Relaxed structures from a DFT study of an O vacancy near the interface of amorphous Hf0.5Zr0.5O2 on amorphous SiO2

They can include metastable forms and reference structures, such as a clean host or a free molecule. Learned potentials proposed many of the starting structures, and made any amorphous part.

A periodic cell (Hf20O149Si35Zr20), relaxed in r2SCAN:
224
Lattice="11 0 0 0 11 0 0 0 24.4819" pbc="T T T"
O 7.117 3.732 0.076
Hf 8.028 7.391 0.126
Si 8.072 2.414 0.196
Zr 3.29 10.77 0.331
O 0.856 8.658 0.481
O 1.206 3.323 0.556
O 7.12 1.285 0.939
Hf 4.325 7.594 0.969
O 9.369 2.84 1.104
Zr 10.651 4.696 1.161
O 6.239 8.009 1.204
Hf 10.827 10.249 1.222
O 9.101 8.769 1.348
O 1.542 0.315 1.355
O 8.685 5.939 1.528
Zr 7.345 10.15 1.483
O 4.002 0.887 1.947
O 9.209 0.212 2.003
O 3.428 9.292 1.955
Zr 2.313 2.228 2.127
O 0.596 6.015 2.311
O 4.334 3.337 2.471
O 3.417 6.726 2.547
Hf 5.755 1.931 2.758
O 5.9 10.802 2.932
O 7.457 3.014 3.005
O 0.237 9.108 2.974
O 0.346 1.883 3.142
Hf 9.313 1.951 3.14
O 1.972 3.924 3.231
O 9.831 4.191 3.242
Hf 7.872 5.008 3.198
O 7.593 9.096 3.242
Hf 1.68 7.671 3.342
Zr 9.381 8.223 3.385
Zr 3.866 4.977 3.644
O 5.954 5.466 3.638
Zr 3.766 10.508 3.6
O 2.596 1.107 4.014
O 8.195 0.623 4.307
Zr 0.395 5.012 4.361
O 8.349 6.624 4.372
O 10.928 7.119 4.5
O 2.767 8.821 4.585
O 5.353 1.704 4.678
O 2.167 6.063 4.732
Zr 6.781 10.031 4.851
Hf 1.087 1.876 5.124
O 9.962 2.295 5.27
O 9.207 9.059 5.314
O 4.773 10.177 5.291
O 3.942 3.924 5.412
O 7.607 4.368 5.462
O 4.452 6.343 5.633
O 6.204 8.154 5.576
O 0.319 0.07 5.698
Zr 6.486 6.167 5.686
O 1.307 3.823 5.76
Zr 9.156 0.292 6.085
O 10.16 5.246 6.098
Hf 4.162 8.391 6.211
Zr 9.784 7.262 6.286
Hf 4.467 2.205 6.399
Zr 8.995 3.572 6.631
Hf 2.773 5.187 6.634
O 2.475 1.619 6.708
O 8.01 6.689 7.117
O 8.208 1.721 7.155
O 0.458 7.985 7.199
Zr 0.819 10.025 7.306
O 2.793 9.72 7.406
O 4.954 0.543 7.58
O 3.192 7.018 7.562
O 5.879 2.944 7.7
O 9.748 10.316 7.828
O 3.407 3.715 8.015
O 5.1 8.767 7.991
O 0.003 3.015 8.061
O 1.254 5.486 8.069
O 5.773 5.763 8.209
Zr 6.715 1.1 8.428
Zr 1.84 2.238 8.591
O 8.739 4.18 8.592
O 0.896 0.435 8.757
Hf 1.676 7.381 8.875
Hf 7.757 6.024 9.025
Hf 4.018 10.325 9.016
Hf 5.061 4.051 9.343
Zr 10.808 4.614 9.281
O 9.758 6.478 9.313
Hf 4.89 7.367 9.414
O 3.377 1.271 9.569
O 0.423 8.911 9.627
O 3.172 8.502 9.736
O 6.063 10.472 9.717
O 8.446 1.224 9.761
Zr 10.063 10.839 9.803
O 6.931 7.612 9.87
O 3.763 5.794 10.029
O 5.961 2.242 10.166
O 6.839 4.668 10.32
O 1.382 3.532 10.367
O 1.068 6.256 10.566
Hf 7.971 2.994 10.712
O 9.054 9.284 10.737
O 9.844 3.725 11.009
Zr 10.403 7.673 10.974
O 3.965 3.634 11.119
Zr 7.04 9.363 11.105
O 10.876 0.907 11.207
O 5.095 8.293 11.377
O 3.866 10.569 11.354
Hf 4.181 1.653 11.484
Hf 2.575 5.065 11.55
Hf 0.274 2.625 11.985
O 8.965 6.63 12.005
Si 4.165 9.283 12.285
O 7.383 10.915 12.263
O 2.367 1.872 12.431
O 7.833 2.475 12.57
O 0.358 7.902 12.666
O 5.423 1.546 12.99
Si 6.996 1.204 13.15
O 1.037 4.351 13.064
O 3.471 5.908 13.103
O 7.263 8.202 13.101
O 2.927 8.681 13.127
Si 8.397 7.051 13.434
O 5.227 9.732 13.469
Si 1.844 1.423 13.935
O 0.318 1.911 13.866
O 1.976 10.853 14.109
Si 0.066 7.619 14.222
O 7.711 5.86 14.279
Si 6.156 8.668 14.251
O 9.656 4.164 14.355
O 9.462 7.801 14.41
Si 0.25 4.575 14.514
Si 4.313 6.04 14.468
O 5.347 7.311 14.518
Si 2.318 9.348 14.488
O 7.406 0.925 14.689
O 5.067 4.613 14.692
O 0.44 6.154 14.745
O 2.796 2.167 14.987
O 0.98 8.653 15.049
Si 8.41 4.751 15.241
O 7.023 9.392 15.411
O 3.419 9.308 15.672
O 7.226 3.795 15.835
O 3.464 6.285 15.848
O 0.722 3.896 15.9
Si 7.647 10.861 15.855
Si 5.609 3.908 16.055
O 9.202 10.922 16.339
O 4.949 2.454 16.364
Si 3.398 2.003 16.475
O 9.139 5.431 16.511
O 0.306 1.454 16.932
O 3.097 0.517 17.006
O 6.836 0.287 17.178
Si 0.903 2.965 17.201
Si 3.373 9.947 17.158
O 5.088 4.83 17.305
Si 4.208 6.206 17.295
Si 10.011 0.672 17.538
O 2.505 2.934 17.461
O 5.308 7.371 17.545
O 4.77 9.859 17.886
Si 8.928 5.719 18.078
O 2.374 9.077 18.081
O 9.161 1.82 18.341
O 7.602 6.546 18.296
Si 6.187 10.386 18.33
O 3.107 6.475 18.452
O 0.169 3.494 18.552
O 10.182 6.568 18.611
Si 6.439 7.532 18.694
O 7.032 9.042 18.664
O 10.388 10.583 18.679
O 8.718 4.345 18.892
Si 9.708 3.114 19.166
Si 2.605 7.87 19.151
O 6.019 0.281 19.64
O 1.216 7.578 19.848
Si 10.669 7.237 19.988
O 5.902 7.125 20.172
Si 9.936 10.223 20.198
O 3.636 8.364 20.315
O 9.892 8.618 20.335
O 8.473 10.797 20.562
Si 7.066 0.537 20.822
O 9.729 2.877 20.783
O 7.258 2.124 20.928
O 10.447 6.184 21.206
Si 4.737 7.57 21.21
O 0.002 10.911 21.215
Si 8.421 2.878 21.75
O 3.979 6.298 21.865
O 7.865 4.348 22.109
O 6.38 0.018 22.176
O 5.425 8.551 22.324
Si 0.493 0.321 22.693
O 1.06 1.858 22.716
O 1.071 7.512 22.658
O 5.248 4.226 22.798
Si 10.671 6.625 22.754
O 2.643 4.115 22.91
Si 3.925 5.146 23.022
O 1.788 10.271 23.043
Si 6.122 9.771 23.135
O 8.623 2.087 23.17
Si 6.741 4.645 23.25
O 9.449 7.511 23.265
O 6.814 6.188 23.622
Si 1.67 8.655 23.595
Si 1.994 2.82 23.655
O 10.787 5.389 23.805
O 7.496 9.369 23.909
O 10.461 10.977 23.858
O 3.242 8.586 23.983
O 3.104 1.838 24.325
O 3.976 5.903 24.447
O 5.245 10.315 24.401

A periodic cell (Hf20O149Si35Zr20, charge +1, net moment 1 μB), relaxed in r2SCAN:
224
Lattice="11 0 0 0 11 0 0 0 24.4819" pbc="T T T"
O 7.109 3.733 0.077
Hf 8.039 7.363 0.126
Si 8.049 2.404 0.184
Zr 3.319 10.744 0.269
O 0.817 8.674 0.492
O 1.227 3.294 0.582
O 7.078 1.286 0.919
Hf 4.331 7.573 0.936
O 9.35 2.815 1.106
Zr 10.655 4.656 1.173
O 6.243 7.99 1.188
O 1.6 0.252 1.326
O 9.098 8.751 1.346
Hf 10.818 10.274 1.276
Zr 7.313 10.125 1.429
O 8.71 5.949 1.591
O 4.014 0.866 1.918
O 3.448 9.258 1.931
O 9.108 0.165 1.99
Zr 2.264 2.115 2.105
O 0.658 5.91 2.345
O 4.235 3.348 2.503
O 3.436 6.69 2.527
Hf 5.712 1.943 2.725
O 5.922 10.803 2.929
O 7.419 3.009 3.003
O 0.227 9.066 2.983
O 0.253 1.593 3.061
Hf 9.296 1.914 3.11
Hf 7.893 4.98 3.24
O 7.556 9.032 3.214
O 9.833 4.137 3.265
Hf 1.692 7.626 3.329
Zr 9.37 8.179 3.356
O 1.723 3.576 3.473
Zr 3.775 10.461 3.561
Zr 3.953 5.005 3.684
O 5.963 5.459 3.673
O 2.591 1.016 3.986
O 8.201 0.594 4.344
Zr 0.378 4.983 4.424
O 8.36 6.612 4.41
O 10.935 7.098 4.5
O 2.79 8.771 4.569
O 5.355 1.721 4.655
O 2.193 6.001 4.688
Zr 6.817 10.002 4.781
Hf 1.166 1.987 5.041
O 4.818 10.148 5.236
O 10.012 2.308 5.269
O 9.191 9.085 5.29
O 3.944 3.92 5.42
O 7.622 4.36 5.497
O 4.478 6.341 5.641
O 6.241 8.151 5.578
O 0.372 0.135 5.719
Zr 6.521 6.17 5.757
O 1.303 3.869 5.904
Zr 9.288 0.29 6.029
O 10.138 5.249 6.137
Hf 4.19 8.396 6.201
Zr 9.81 7.278 6.289
Hf 4.516 2.211 6.392
O 2.52 1.657 6.667
Zr 9.001 3.541 6.672
Hf 2.789 5.197 6.654
O 8.188 1.647 7.103
O 8.04 6.744 7.144
O 0.486 8.018 7.185
Zr 0.884 10.056 7.309
O 2.856 9.78 7.359
O 5.085 0.537 7.525
O 3.193 7.054 7.546
O 5.898 2.991 7.719
O 9.765 10.346 7.793
O 3.433 3.754 8.031
O 5.14 8.791 7.978
O 10.981 3.013 8.095
O 1.271 5.51 8.091
O 5.81 5.802 8.197
Zr 6.725 1.206 8.525
Zr 1.863 2.283 8.553
O 8.733 4.195 8.606
O 0.937 0.465 8.75
Hf 1.693 7.403 8.884
Hf 4.066 10.356 8.988
Hf 7.789 6.069 9.053
Zr 10.826 4.635 9.291
O 9.788 6.502 9.314
Hf 5.075 4.108 9.36
Hf 4.914 7.405 9.415
O 3.438 1.312 9.514
O 0.444 8.946 9.607
O 3.196 8.552 9.701
O 6.101 10.527 9.718
O 8.485 1.302 9.768
Zr 10.091 10.881 9.792
O 6.954 7.662 9.866
O 3.787 5.832 10.024
O 6.001 2.302 10.178
O 6.853 4.728 10.347
O 1.404 3.551 10.354
O 1.093 6.294 10.579
O 9.073 9.331 10.722
Hf 8.001 3.066 10.759
O 9.873 3.773 11.031
Zr 10.423 7.714 10.978
O 3.98 3.664 11.116
Zr 7.065 9.398 11.132
O 10.894 0.927 11.201
O 3.88 10.598 11.327
O 5.109 8.33 11.356
Hf 4.172 1.676 11.482
Hf 2.587 5.095 11.562
Hf 0.3 2.646 11.987
O 8.971 6.674 11.984
Si 4.177 9.316 12.27
O 7.419 10.965 12.256
O 2.375 1.886 12.427
O 7.835 2.523 12.601
O 0.365 7.934 12.668
O 5.43 1.566 12.965
O 1.064 4.367 13.061
O 3.49 5.938 13.097
O 7.278 8.23 13.097
O 2.942 8.709 13.108
Si 7.004 1.236 13.161
Si 8.409 7.07 13.428
O 5.253 9.759 13.441
Si 1.853 1.436 13.939
O 0.329 1.93 13.858
O 1.978 10.866 14.091
Si 0.079 7.636 14.226
Si 6.164 8.694 14.25
O 9.673 4.186 14.339
O 7.725 5.871 14.257
O 9.475 7.812 14.406
Si 0.267 4.589 14.516
Si 4.328 6.06 14.468
O 5.357 7.336 14.507
Si 2.331 9.364 14.477
O 7.395 0.944 14.697
O 5.079 4.632 14.682
O 0.462 6.169 14.734
O 2.809 2.179 14.981
O 0.998 8.668 15.047
Si 8.423 4.766 15.229
O 7.028 9.414 15.409
O 3.437 9.329 15.652
O 7.236 3.813 15.821
O 3.472 6.302 15.839
O 0.73 3.903 15.897
Si 7.653 10.879 15.865
Si 5.619 3.922 16.047
O 9.211 10.936 16.337
O 4.96 2.466 16.352
Si 3.41 2.015 16.474
O 9.155 5.444 16.498
O 0.316 1.46 16.938
O 3.103 0.527 16.997
Si 3.38 9.956 17.145
O 6.848 0.298 17.192
Si 0.911 2.972 17.204
O 5.089 4.838 17.296
Si 4.206 6.212 17.293
Si 10.018 0.678 17.544
O 2.514 2.945 17.457
O 5.302 7.377 17.548
O 4.777 9.864 17.866
Si 8.935 5.729 18.067
O 2.379 9.08 18.061
O 9.165 1.828 18.339
O 7.608 6.558 18.269
Si 6.186 10.39 18.331
O 3.094 6.475 18.44
O 0.173 3.504 18.551
O 10.188 6.573 18.612
Si 6.443 7.533 18.688
O 7.028 9.046 18.671
O 10.386 10.59 18.692
O 8.72 4.355 18.881
Si 2.603 7.875 19.136
Si 9.709 3.124 19.16
O 5.996 0.281 19.642
O 1.217 7.601 19.851
Si 10.674 7.238 19.991
O 5.913 7.112 20.166
Si 9.918 10.218 20.203
O 3.646 8.36 20.296
O 9.885 8.611 20.347
O 8.451 10.788 20.554
Si 7.048 0.533 20.818
O 9.719 2.881 20.777
O 7.242 2.119 20.934
O 10.467 6.171 21.204
Si 4.734 7.551 21.188
O 10.957 10.908 21.25
Si 8.412 2.875 21.742
O 3.969 6.279 21.837
O 7.859 4.345 22.11
O 6.367 0 22.174
O 5.41 8.521 22.324
Si 0.465 0.323 22.716
O 1.032 1.86 22.73
O 1.073 7.486 22.686
O 5.24 4.214 22.79
Si 10.679 6.592 22.756
O 2.63 4.103 22.905
Si 3.914 5.133 22.997
O 1.763 10.267 23.047
Si 6.135 9.735 23.111
O 8.614 2.083 23.165
Si 6.731 4.636 23.244
O 9.451 7.469 23.267
Si 1.995 2.806 23.649
O 6.804 6.175 23.636
Si 1.638 8.655 23.61
O 10.788 5.36 23.826
O 10.462 0.002 23.916
O 7.514 9.331 23.877
O 3.22 8.591 23.979
O 3.105 1.805 24.291
O 3.959 5.895 24.42
O 5.287 10.27 24.412

A periodic cell (Hf20O149Si35Zr20, charge +2), relaxed in r2SCAN:
224
Lattice="11 0 0 0 11 0 0 0 24.4819" pbc="T T T"
Hf 7.985 7.415 0.014
O 7.221 3.796 0.134
Si 8.145 2.447 0.216
Zr 3.32 10.74 0.29
O 1.317 3.091 0.443
O 0.927 8.706 0.512
O 7.161 1.312 0.922
Hf 4.339 7.585 0.942
O 9.17 8.83 1.133
O 9.448 2.837 1.154
O 6.233 8.072 1.164
Hf 10.829 10.284 1.208
O 1.582 0.347 1.345
Zr 10.996 4.467 1.294
Zr 7.386 10.148 1.374
O 8.512 6.221 1.719
O 4.019 0.888 1.949
O 9.194 0.23 2.045
O 3.444 9.289 2.012
Zr 2.274 2.176 2.146
O 0.238 6.283 2.396
O 4.212 3.332 2.523
O 3.364 6.737 2.51
Hf 5.722 1.923 2.712
O 1.609 4.117 2.786
Zr 9.524 7.737 2.901
O 0.171 9.087 2.922
O 6.009 10.742 2.877
O 7.436 2.98 3.039
O 7.806 8.935 3.107
O 0.323 1.862 3.193
Hf 9.281 1.93 3.177
O 9.79 4.176 3.271
Hf 7.821 5.001 3.263
Hf 1.704 7.774 3.33
Zr 3.86 5.035 3.616
Zr 3.82 10.54 3.614
O 5.893 5.446 3.675
O 2.563 1.119 4.043
Zr 0.265 5.141 4.388
O 8.436 6.608 4.392
O 8.146 0.52 4.455
O 5.231 1.659 4.595
O 2.116 6.074 4.645
O 10.903 7.296 4.597
O 2.758 8.889 4.614
Zr 6.955 9.768 4.629
Hf 1.062 1.858 5.182
O 4.945 10.073 5.184
O 9.928 2.232 5.322
O 3.876 3.914 5.359
O 7.588 4.346 5.47
O 6.185 8.006 5.484
O 1.274 3.836 5.592
O 4.371 6.316 5.637
Zr 6.405 6.068 5.836
O 8.732 9.252 5.753
O 0.303 0.066 5.874
Zr 9.265 0.281 6.141
O 10.095 5.271 6.137
Zr 9.669 7.372 6.237
Hf 4.157 8.398 6.176
Hf 4.455 2.214 6.368
Hf 2.726 5.204 6.596
O 2.478 1.674 6.73
Zr 8.982 3.563 6.675
O 8.091 1.63 7.123
O 7.966 6.669 7.131
O 0.357 8.022 7.232
O 2.793 9.819 7.368
O 5.071 0.543 7.491
O 3.127 7.055 7.511
Zr 0.811 10.012 7.546
O 5.813 3.018 7.704
O 5.105 8.793 7.939
O 9.707 10.451 7.945
O 10.983 3.032 8.003
O 3.366 3.791 8.003
O 1.214 5.489 8.031
O 5.749 5.809 8.158
Zr 6.643 1.262 8.571
Zr 1.837 2.28 8.635
O 8.697 4.186 8.607
O 0.887 0.505 8.921
Hf 1.657 7.349 8.876
Hf 4.045 10.359 8.971
Hf 7.758 6.087 9.057
Hf 4.997 4.131 9.348
Zr 10.784 4.63 9.275
O 9.748 6.491 9.33
Hf 4.873 7.412 9.399
O 3.464 1.33 9.504
O 0.445 8.928 9.608
O 3.166 8.55 9.668
O 6.074 10.544 9.707
O 8.431 1.38 9.803
O 6.918 7.696 9.826
Zr 9.971 10.964 9.931
O 3.732 5.848 10.011
O 5.954 2.36 10.195
O 6.782 4.778 10.332
O 1.339 3.53 10.355
O 1.049 6.249 10.551
Hf 7.947 3.137 10.791
O 9.04 9.318 10.761
O 9.836 3.803 11.032
Zr 10.399 7.704 10.987
O 3.915 3.673 11.109
Zr 7.016 9.393 11.156
O 5.07 8.327 11.333
O 3.848 10.601 11.315
O 10.796 0.937 11.361
Hf 4.129 1.682 11.502
Hf 2.552 5.107 11.593
Hf 0.245 2.685 12.049
O 8.944 6.655 11.971
O 7.421 0.001 12.204
Si 4.152 9.319 12.259
O 2.33 1.897 12.433
O 7.793 2.563 12.619
O 0.386 7.838 12.66
O 5.409 1.556 12.954
Si 6.99 1.244 13.148
O 1.058 4.39 13.087
O 3.478 5.941 13.104
O 7.269 8.218 13.083
O 2.932 8.718 13.113
Si 8.401 7.057 13.423
O 5.272 9.755 13.392
O 0.32 1.965 13.913
Si 1.836 1.442 13.96
O 1.962 10.87 14.089
Si 0.084 7.609 14.232
Si 6.157 8.687 14.238
O 9.673 4.196 14.345
O 7.72 5.869 14.267
O 9.478 7.804 14.379
Si 4.322 6.056 14.479
O 5.341 7.339 14.49
Si 2.321 9.372 14.486
Si 0.266 4.586 14.562
O 7.398 0.925 14.668
O 5.076 4.628 14.683
O 0.464 6.162 14.797
O 2.819 2.169 14.985
O 0.981 8.673 15.03
Si 8.42 4.766 15.245
O 7.025 9.404 15.388
O 3.43 9.324 15.656
O 7.235 3.803 15.818
Si 7.653 10.87 15.847
O 0.719 3.867 15.925
O 3.479 6.3 15.853
Si 5.618 3.912 16.048
O 4.967 2.453 16.345
O 9.206 10.925 16.323
Si 3.42 1.998 16.481
O 9.15 5.436 16.518
O 3.12 0.509 17
O 0.324 1.404 16.972
O 6.826 0.292 17.154
Si 0.912 2.925 17.226
Si 3.385 9.938 17.161
O 5.089 4.82 17.3
Si 4.22 6.201 17.306
O 2.517 2.917 17.466
O 5.336 7.351 17.547
Si 10.021 0.611 17.561
O 4.782 9.837 17.885
Si 8.941 5.67 18.101
O 2.383 9.06 18.074
O 7.641 6.538 18.322
Si 6.2 10.381 18.312
O 9.188 1.745 18.398
O 3.112 6.466 18.455
O 0.172 3.465 18.562
O 7.058 9.042 18.636
O 10.214 6.448 18.693
Si 6.473 7.529 18.689
O 10.337 10.46 18.665
O 8.695 4.271 18.862
Si 9.717 3.073 19.176
Si 2.602 7.857 19.154
O 6.047 0.291 19.613
O 1.22 7.577 19.875
Si 10.699 7.141 20.058
O 5.935 7.139 20.173
Si 9.906 10.107 20.194
O 3.636 8.334 20.324
O 9.866 8.501 20.392
O 8.462 10.711 20.598
Si 7.082 0.519 20.808
O 9.768 2.881 20.799
O 7.315 2.096 20.942
Si 4.751 7.545 21.195
O 10.996 10.803 21.186
O 10.579 6.066 21.285
Si 8.463 2.87 21.759
O 4.043 6.247 21.861
O 6.332 0.036 22.147
O 7.888 4.335 22.122
O 5.4 8.54 22.327
Si 0.526 0.261 22.625
O 1.138 1.776 22.577
O 1.156 7.408 22.749
Si 10.799 6.461 22.846
O 2.702 4.053 22.875
O 5.283 4.157 22.868
Si 3.966 5.102 23.019
O 1.809 10.21 23.006
Si 6.098 9.78 23.087
O 8.683 2.111 23.198
Si 6.773 4.624 23.263
O 9.523 7.288 23.327
Si 2.115 2.681 23.515
O 6.772 6.182 23.592
Si 1.704 8.628 23.605
O 7.507 9.362 23.805
O 10.518 10.999 23.842
O 10.981 5.287 23.976
O 3.285 8.593 23.997
O 3.243 1.676 24.109
O 3.976 5.881 24.446
O 5.296 10.322 24.412

A periodic cell (Hf20O149Si35Zr20, charge +2), relaxed in r2SCAN:
224
Lattice="11 0 0 0 11 0 0 0 24.4819" pbc="T T T"
O 7.002 3.629 0.117
Si 8.015 2.349 0.197
Hf 7.987 7.321 0.183
Zr 3.247 10.748 0.175
O 0.705 8.672 0.501
O 1.165 3.284 0.563
O 7.049 1.21 0.938
Hf 4.297 7.585 0.883
O 9.31 2.766 1.127
Zr 10.582 4.66 1.159
O 1.573 0.226 1.341
O 6.211 8.008 1.31
Hf 10.776 10.293 1.318
O 8.676 5.781 1.493
O 8.977 8.686 1.494
Zr 7.244 10.04 1.537
O 3.945 0.878 1.826
O 3.313 9.197 1.87
O 9.063 0.125 2.116
Zr 2.2 2.126 2.054
O 0.621 5.89 2.355
O 4.214 3.376 2.463
O 3.428 6.681 2.479
Hf 5.655 1.951 2.558
O 5.753 10.77 2.909
O 7.377 3.001 2.974
O 0.217 9.108 3.017
O 0.222 1.563 3.055
Hf 9.277 1.913 3.142
Hf 7.88 4.953 3.209
O 9.807 4.128 3.297
Hf 1.652 7.609 3.268
Zr 3.588 10.431 3.449
O 1.68 3.555 3.466
Zr 9.32 8.373 3.542
O 7.537 9.286 3.481
O 5.971 5.539 3.606
Zr 3.99 5.044 3.651
O 2.592 1.08 3.933
O 8.311 6.707 4.324
Zr 0.396 4.988 4.414
O 8.171 0.662 4.548
O 5.479 1.658 4.522
O 10.925 7.109 4.534
O 2.717 8.715 4.552
O 2.23 5.98 4.652
Zr 6.491 10.43 4.864
Hf 1.241 2.037 5.055
O 4.495 10.263 5.199
O 10.083 2.333 5.271
O 4.087 3.913 5.408
O 7.588 4.445 5.47
O 9.372 9.166 5.498
O 4.532 6.422 5.607
Zr 6.58 6.393 5.617
O 6.162 8.418 5.592
O 0.504 0.214 5.859
O 1.391 3.89 5.905
Zr 9.476 0.333 6.066
O 10.164 5.237 6.135
Hf 4.139 8.46 6.201
Hf 4.677 2.158 6.278
Zr 9.922 7.264 6.382
O 2.701 1.689 6.631
Zr 8.962 3.575 6.613
Hf 2.877 5.192 6.638
O 5.911 0.454 6.9
O 8.043 6.808 7.096
O 8.364 1.666 7.156
O 0.606 8.016 7.213
O 2.916 9.865 7.421
Zr 0.931 10.046 7.458
O 3.247 7.054 7.566
O 5.889 2.926 7.753
O 9.834 10.438 7.851
O 1.314 5.492 8.047
O 5.117 8.822 8.029
O 0.113 2.963 8.085
O 3.473 3.822 8.072
O 5.834 5.799 8.242
Zr 6.821 1.209 8.53
Zr 1.989 2.293 8.525
O 8.793 4.21 8.548
O 1.078 0.466 8.889
Hf 1.729 7.327 8.905
Hf 7.83 6.078 9.016
Hf 4.043 10.233 9.132
Zr 10.879 4.591 9.248
O 9.853 6.525 9.186
O 3.706 1.279 9.357
Hf 5.12 4.104 9.373
Hf 4.956 7.362 9.404
O 0.485 8.935 9.59
O 6.105 10.571 9.68
O 8.542 1.32 9.787
O 6.991 7.672 9.838
O 3.182 8.502 9.764
Zr 10.139 10.917 9.875
O 3.791 5.843 10.055
O 6.076 2.33 10.215
O 1.467 3.51 10.339
O 6.928 4.745 10.337
O 1.08 6.221 10.562
O 9.104 9.335 10.713
Hf 8.038 3.082 10.803
Zr 10.432 7.688 10.937
O 9.93 3.768 11.001
O 4.021 3.654 11.107
Zr 7.094 9.406 11.113
O 10.882 0.902 11.327
O 5.136 8.381 11.315
O 3.853 10.596 11.334
Hf 4.257 1.675 11.447
Hf 2.614 5.077 11.582
O 8.945 6.667 11.89
Hf 0.363 2.658 11.995
O 7.427 10.972 12.234
Si 4.188 9.312 12.281
O 2.44 1.899 12.397
O 7.867 2.525 12.635
O 0.388 7.852 12.616
O 5.457 1.562 12.955
O 1.086 4.376 13.075
O 3.518 5.925 13.101
O 7.279 8.223 13.057
O 2.956 8.683 13.1
Si 7.031 1.232 13.172
Si 8.401 7.04 13.355
O 5.264 9.754 13.443
Si 1.93 1.448 13.922
O 0.407 1.946 13.862
O 2.07 10.876 14.052
O 7.724 5.829 14.168
Si 0.087 7.612 14.186
Si 6.186 8.682 14.241
O 9.695 4.191 14.347
O 9.477 7.77 14.323
Si 0.287 4.589 14.542
Si 4.348 6.05 14.482
O 5.381 7.325 14.497
Si 2.335 9.362 14.46
O 7.4 0.92 14.702
O 5.09 4.62 14.698
O 0.492 6.172 14.752
O 2.868 2.201 14.971
O 0.959 8.708 14.971
Si 8.422 4.776 15.206
O 7.055 9.393 15.397
O 3.405 9.288 15.661
O 7.25 3.82 15.82
O 3.488 6.303 15.845
O 0.731 3.9 15.927
Si 7.656 10.861 15.879
Si 5.632 3.919 16.069
O 4.981 2.461 16.384
O 9.21 10.928 16.351
Si 3.427 2.013 16.48
O 9.115 5.524 16.456
O 3.1 0.516 16.963
O 0.31 1.449 16.955
Si 3.358 9.944 17.144
O 6.833 0.28 17.193
Si 0.912 2.957 17.23
O 5.095 4.839 17.31
Si 4.213 6.215 17.306
O 2.518 2.926 17.465
Si 10.01 0.672 17.562
O 5.319 7.371 17.554
O 4.76 9.849 17.854
Si 8.936 5.749 18.042
O 2.354 9.089 18.077
O 7.629 6.585 18.322
Si 6.156 10.39 18.34
O 9.152 1.819 18.353
O 3.095 6.491 18.445
O 0.173 3.479 18.583
O 10.211 6.562 18.588
Si 6.44 7.539 18.711
O 7.006 9.058 18.699
O 10.364 10.58 18.709
O 8.717 4.354 18.813
Si 2.584 7.882 19.149
Si 9.686 3.127 19.16
O 5.94 0.287 19.647
O 1.203 7.594 19.873
Si 10.655 7.229 19.98
O 5.893 7.112 20.181
Si 9.855 10.2 20.203
O 3.628 8.37 20.311
O 9.845 8.593 20.337
O 8.386 10.773 20.54
Si 6.989 0.515 20.832
O 9.636 2.92 20.784
O 7.171 2.101 20.981
O 10.406 6.161 21.19
Si 4.704 7.535 21.193
O 10.851 10.894 21.286
Si 8.342 2.882 21.761
O 3.927 6.252 21.805
O 7.772 4.337 22.18
O 6.327 10.944 22.188
O 5.383 8.453 22.38
Si 0.349 0.337 22.739
O 0.906 1.876 22.718
Si 10.6 6.569 22.745
O 0.965 7.501 22.683
O 5.15 4.19 22.84
O 2.538 4.11 22.872
Si 3.83 5.13 22.981
Si 6.106 9.689 23.142
O 1.651 10.281 23.068
O 8.581 2.073 23.176
Si 6.636 4.594 23.318
O 9.355 7.408 23.291
Si 1.9 2.814 23.605
Si 1.532 8.656 23.616
O 10.756 5.337 23.809
O 6.692 6.12 23.784
O 3.122 8.594 23.939
O 7.467 9.295 23.945
O 10.377 0.03 23.974
O 3.015 1.791 24.21
O 3.849 5.915 24.392
O 5.205 10.197 24.424
